Relaxed surfaces of Sr7Nb2O12 (R32)

Miller indices refer to the conventional cell with roughly a = 9.8 Å, c = 11.8 Å. A slab's termination, or an adsorbate's site, needn't be the most stable one. Unless it was free, the lattice is the bulk crystal's, which may come from another functional.

A (11-20) slab (6 Nb, 36 O and 21 Sr atoms), relaxed in r2SCAN with the first 21 atoms held:
63
Lattice="6.8839 0 0 -0.1828 9.6688 0 0 0 28.6333" pbc="T T F"
Sr 5.763 3.163 12.6
Sr 0.938 6.506 12.6
O 1.213 1.342 12.662
O 5.488 8.327 12.662
Sr 3.442 0 12.783
O 1.212 4.087 13.249
O 5.489 5.581 13.249
O 3.598 2.434 13.663
O 3.103 7.235 13.663
Sr 0 0 14.294
Nb 1.782 2.571 14.294
Nb 4.919 7.098 14.294
O 6.648 2.346 14.909
O 0.053 7.323 14.909
O 2.088 0.735 15.312
O 4.613 8.934 15.312
Sr -0.091 4.834 15.716
Sr 4.408 1.716 16.033
O 2.111 3.464 15.97
O 4.591 6.204 15.97
Sr 2.293 7.953 16.033
O 5.544 3.398 7.845
O 1.157 6.27 7.845
Sr 0.921 1.652 7.943
Sr 5.781 8.017 7.943
Sr 3.351 4.834 8.233
O 5.59 0.628 8.485
O 1.112 9.04 8.485
O 3.049 2.469 8.772
O 3.652 7.2 8.772
Nb 4.917 2.222 9.29
Sr -0.091 4.834 9.348
Nb 1.784 7.447 9.29
O 0.133 2.47 10.023
O 6.568 7.198 10.023
O 4.666 4.137 10.357
O 2.035 5.532 10.357
Sr 0 0 10.863
O 4.618 1.432 11.058
O 2.083 8.237 11.058
Sr 2.391 3.113 11.179
Sr 4.31 6.556 11.179
Sr 1.034 1.7 17.464
Sr 5.667 7.969 17.464
O 5.693 3.493 17.58
O 1.009 6.176 17.58
Sr 3.351 4.834 17.664
O 5.632 0.737 18.17
O 1.069 8.932 18.17
O 3.26 2.384 18.504
O 3.441 7.285 18.504
Nb 5.078 2.275 19.202
Nb 1.623 7.394 19.202
Sr -0.091 4.834 19.328
O 0.311 2.409 19.828
O 6.39 7.26 19.828
O 4.639 4.181 20.107
O 2.062 5.487 20.107
Sr 0 0 20.43
Sr 2.545 3.095 20.726
Sr 4.157 6.574 20.726
O 4.706 1.416 20.809
O 1.995 8.252 20.809

A (10-10) slab (8 Nb, 48 O and 28 Sr atoms), relaxed in r2SCAN:
84
Lattice="9.7998 0 0 0 11.7639 0 0 0 26.5512" pbc="T T F"
Sr 4.608 11.629 7.43
O 3.797 7.568 7.85
O 5.94 9.859 7.893
O 6.047 1.518 8.121
O 0.609 10.025 8.188
O 9.372 3.965 8.318
O 3.35 1.859 8.42
Sr 1.785 3.882 8.846
Nb 4.908 8.545 8.888
Sr 8.22 9.709 8.862
Sr 8.214 2.127 9.023
Sr 8.032 5.723 9.059
Sr 1.72 8.194 9.08
Sr 1.736 11.74 9.21
Nb 4.965 2.599 9.319
O 6.605 7.71 9.256
O 3.625 10.131 9.318
O 6.426 3.848 9.453
O 9.247 7.902 10.204
O 3.789 3.881 10.318
O 0.77 2.005 10.439
O 1.146 5.747 10.541
O 8.596 11.645 10.462
O 4.371 7.926 10.708
O 5.231 1.622 10.871
O 8.204 5.641 11.555
Sr 6.651 7.673 11.718
O 1.554 11.524 11.741
Nb 9.673 0.732 11.773
Sr 0.045 3.907 11.796
Sr 3.3 5.923 11.831
Nb 0.07 7.019 11.754
Sr 3.422 9.799 11.906
Sr 3.057 2.017 12.01
O 8.156 2.152 12.007
Sr 6.312 3.955 11.958
O 1.693 8.007 12.083
Sr 6.535 0.132 12.182
O 8.783 7.898 13.134
O 4.1 0.15 13.218
O 5.564 6.066 13.208
O 5.816 9.684 13.18
O 0.664 5.698 13.343
O 9 11.614 13.333
O 0.917 2.08 13.371
O 3.883 3.866 13.417
Sr 1.635 11.632 14.369
O 6.592 3.757 14.468
O 3.256 9.612 14.545
Sr 7.957 9.747 14.541
Sr 8.322 1.965 14.645
Sr 1.412 7.809 14.593
Sr 8.2 5.841 14.721
O 6.454 0.24 14.81
Sr 1.751 4.091 14.834
Nb 4.97 4.745 14.797
Sr 4.945 7.857 14.755
Nb 4.773 11.032 14.778
O 3.304 6.122 14.996
O 0.331 10.142 15.68
O 9.271 3.838 15.843
O 6.046 6.017 16.01
O 3.696 0.119 16.089
O 5.67 9.759 16.112
O 8.689 7.883 16.233
O 4.347 3.862 16.348
O 1.526 7.916 17.098
O 8.525 1.633 17.233
Nb 0.065 9.165 17.232
Sr 6.635 0.024 17.342
O 1.705 4.054 17.295
Sr 6.62 3.57 17.471
Sr 3.133 6.041 17.492
Sr 3.314 9.637 17.528
Sr 3.32 2.055 17.689
Nb 0.008 3.219 17.663
Sr 6.685 7.882 17.705
O 8.25 9.905 18.131
O 4.472 7.799 18.233
O 5.509 1.739 18.363
O 1.147 10.246 18.43
O 1.04 1.905 18.658
O 8.697 4.196 18.701
Sr 9.508 0.134 19.121

A (01-12) slab (12 Nb, 72 O and 42 Sr atoms), relaxed in r2SCAN with the first 48 atoms held:
126
Lattice="9.7998 0 0 0 13.7679 0 0 0 29.9032" pbc="T T F"
Sr 4.9 0.091 12.534
Sr 8.378 0.091 12.534
Sr 6.411 3.533 12.534
Sr 4.9 6.975 12.534
Sr 8.378 6.975 12.534
Sr 6.411 10.417 12.534
O 1.045 1.395 13.281
O 3.882 4.887 13.27
O 1.045 8.279 13.281
O 3.882 11.771 13.27
O 8.124 2.293 13.904
O 6.532 5.762 13.876
O 8.124 9.177 13.904
O 6.532 12.646 13.876
Sr 1.694 5.946 14.206
Sr 1.694 12.829 14.206
Sr 3.161 2.567 14.25
Sr 3.161 9.451 14.25
Nb 0 1.964 14.798
Nb 0 8.848 14.798
O 4.285 0.327 14.88
O 0.631 3.781 14.935
O 4.285 7.211 14.88
O 0.631 10.665 14.935
O 5.531 3.377 14.968
O 9.185 6.831 15.023
O 5.531 10.261 14.968
O 9.185 13.715 15.023
Nb 4.9 5.194 15.105
Nb 4.9 12.078 15.105
Sr 6.594 1.213 15.697
Sr 8.061 4.591 15.653
Sr 6.594 8.097 15.697
Sr 8.061 11.475 15.653
O 1.632 1.396 16.027
O 3.224 4.865 15.999
O 1.632 8.28 16.027
O 3.224 11.749 15.999
O 8.782 2.271 16.634
O 5.945 5.763 16.622
O 8.782 9.155 16.634
O 5.945 12.647 16.622
Sr 0 0.183 17.369
Sr 3.478 0.183 17.369
Sr 1.511 3.625 17.369
Sr 0 7.067 17.369
Sr 3.478 7.067 17.369
Sr 1.511 10.509 17.369
Sr 1.276 10.342 7.992
Sr 3.431 0.037 8.06
Sr 3.413 6.698 8.067
O 5.811 1.127 8.433
O 5.836 8.043 8.454
O 8.86 11.403 8.491
O 8.625 4.718 8.605
O 3.155 8.957 8.867
O 1.725 12.403 8.89
O 3.236 2.088 9.108
O 1.606 5.822 9.133
Sr 6.699 12.816 9.43
Sr 8.169 2.507 9.482
Sr 6.745 5.941 9.508
Sr 8.063 9.311 9.609
O 9.164 0.205 9.944
Nb 4.87 8.783 9.913
O 5.513 10.574 9.92
Nb 4.943 1.927 9.959
O 5.572 3.696 9.952
Nb 9.773 5.197 10.067
O 9.08 7.191 10.069
Nb 9.752 12.113 10.141
O 4.249 6.673 10.213
O 0.697 10.202 10.225
O 4.296 13.487 10.212
O 0.574 3.362 10.312
Sr 1.621 1.237 10.857
Sr 2.965 4.476 10.891
Sr 1.603 7.952 10.865
Sr 3.067 11.38 10.906
O 6.566 1.274 11.146
O 8.06 4.865 11.238
O 6.462 8.25 11.168
O 8.122 11.684 11.152
O 3.855 9.074 11.696
O 1.046 12.637 11.693
O 3.937 2.182 11.776
O 0.991 5.738 11.811
O 8.851 4.976 18.103
O 5.621 8.228 18.062
O 8.77 11.887 18.134
O 5.912 1.542 18.163
O 1.721 12.798 18.642
O 3.147 2.268 18.727
O 3.095 9.086 18.742
O 1.754 6.023 18.886
Sr 6.717 6.143 19.057
Sr 6.638 12.998 19.077
Sr 8.158 2.711 19.152
Sr 8.099 9.649 19.22
O 5.421 10.902 19.449
Nb 4.85 2.225 19.584
O 9.094 7.303 19.647
Nb 4.858 9.172 19.574
O 9.203 0.449 19.671
O 5.276 4.071 19.655
O 0.687 3.578 19.936
O 0.636 10.446 19.863
O 4.35 0.05 20.072
Nb 9.748 5.412 20.087
Nb 9.696 12.305 20.084
Sr 3.014 11.663 20.308
Sr 1.685 1.298 20.48
Sr 1.545 8.243 20.509
O 6.222 8.234 20.593
O 8.062 4.825 20.778
O 8.09 11.798 20.823
O 6.408 1.83 20.906
Sr 2.992 4.735 20.87
O 3.762 9.201 21.284
O 1.182 12.821 21.4
O 3.82 2.421 21.487
O 0.975 6.002 21.524
Sr 6.188 4.05 21.976
Sr 5.023 0.558 22.166
O 4.669 5.75 22.275
Sr 5.175 7.881 22.6

A (11-23) slab (8 Nb, 48 O and 28 Sr atoms), relaxed in r2SCAN with the first 33 atoms held:
84
Lattice="6.8839 0 0 0.0914 15.4742 0 0 0 27.6551" pbc="T T F"
Sr 6.793 3.144 11.787
O 1.997 1.948 12.167
Sr 3.351 4.58 12.259
Sr 5.763 9.931 12.259
O 0.144 12.603 12.428
Nb 5.011 13.257 12.406
Sr 1.03 15.051 12.373
Sr 2.384 11.338 12.675
O 3.195 13.814 12.734
Sr 4.317 0.956 12.873
Sr 6.793 6.448 12.873
O 1.212 9.025 12.934
O 1.122 4.276 13.571
O 6.557 1.827 13.823
O 4.704 11.716 13.832
O 4.591 5.779 14.095
O 5.579 14.424 14.084
Nb 1.69 2.341 14.229
O 3.507 2.984 14.296
O 5.489 8.558 14.354
O 2.019 0.47 14.554
Sr 6.793 12.454 14.848
O 1.997 11.257 15.229
Sr 5.671 3.766 15.32
Sr 3.351 13.889 15.32
Sr 0.938 8.886 15.435
O 0.053 6.438 15.489
Nb 4.919 7.092 15.468
Sr 2.293 5.173 15.737
O 3.103 7.649 15.795
Sr 6.701 0.283 15.935
Sr 4.317 10.265 15.935
O 1.121 2.86 15.996
O 0.598 15.071 7.395
O 4.63 2.871 8.059
O 3.458 0.114 8.314
Sr 6.886 8.805 8.387
O 5.736 5.777 8.482
O 5.577 10.571 8.533
Nb 1.972 14.635 8.488
O 2.058 12.778 8.742
Sr 5.744 0.799 8.882
O 2.203 8.1 9.177
Sr 3.384 10.782 9.233
Nb 5.197 4.105 9.254
O 0.206 3.412 9.43
Sr 1.158 5.729 9.399
Sr 2.585 2.214 9.549
O 3.334 4.677 9.737
Sr 6.724 12.226 9.705
O 1.249 15.464 10.007
Sr 4.405 7.059 10.119
O 1.18 10.361 10.515
O 6.661 7.989 10.715
O 4.725 2.435 10.813
Nb 1.756 8.54 11.12
O 4.577 11.934 11.114
O 5.616 5.166 11.25
O 5.547 14.705 11.323
O 3.577 9.173 11.365
O 2.084 6.632 11.565
O 1.081 13.631 16.72
O 6.58 11.116 16.888
O 4.577 5.55 17.01
O 4.57 15.291 17.013
O 5.426 8.252 17.281
Nb 1.724 11.675 17.259
O 3.514 12.396 17.438
O 2.164 9.845 17.609
O 5.52 2.542 17.958
Sr 6.776 6.202 18.024
O 1.833 4.803 18.186
Sr 3.099 7.652 18.247
Sr 0.996 2.53 18.319
Sr 5.77 13.149 18.282
Nb 4.812 0.733 18.583
O 6.766 0.239 18.665
Sr 3.917 4.044 18.787
Sr 6.852 9.617 18.899
Sr 2.124 14.411 18.948
O 1.035 12.128 19.034
O 3.179 1.683 19.066
O 1.032 7.713 19.347
O 4.461 14.746 19.702

A (10-11) slab (4 Nb, 24 O and 14 Sr atoms), relaxed in r2SCAN with the first 16 atoms held:
42
Lattice="6.8839 0 0 -0.0914 6.8833 0 0 0 28.2956" pbc="T T F"
Nb 4.828 4.893 11.692
O 4.499 3.072 12.232
O -0.038 4.613 12.283
Sr 3.259 0.89 12.46
O 1.03 1.919 13.33
Sr 2.202 4.255 13.521
Sr 6.61 6.698 13.521
O 4.522 5.457 13.713
Sr 5.58 3.242 14.583
O 3.415 1.973 14.81
O 1.814 6.49 14.76
Nb 1.599 1.62 15.351
O 6.465 1.025 15.623
O 1.029 3.429 15.697
Sr 4.134 6.665 15.964
O 5.306 4.479 16.761
Sr 5.668 3.122 7.897
O 2.109 6.699 8.092
O 3.593 2.095 8.269
O 6.637 1.055 8.585
Nb 1.805 1.577 8.69
O 1.015 3.374 8.697
Sr 4.449 6.788 9.025
O 5.402 4.567 9.846
Sr 0.965 5.502 9.906
O 1.898 1.169 10.502
Sr 6.675 2.277 11.145
O 5.445 0.047 11.403
O 3.016 5.402 11.353
Sr 0.708 5.62 16.928
O 1.937 1.043 17.141
Sr 6.565 2.136 17.957
O 2.923 5.28 18.053
O 5.345 6.87 18.317
Nb 4.724 4.76 18.617
O 4.287 2.969 19.119
Sr 3.16 0.678 19.187
O 6.748 4.659 19.243
O 1.081 1.602 20.048
Sr 2.038 3.841 20.008
O 4.15 5.549 20.401
Sr 6.315 6.707 20.502
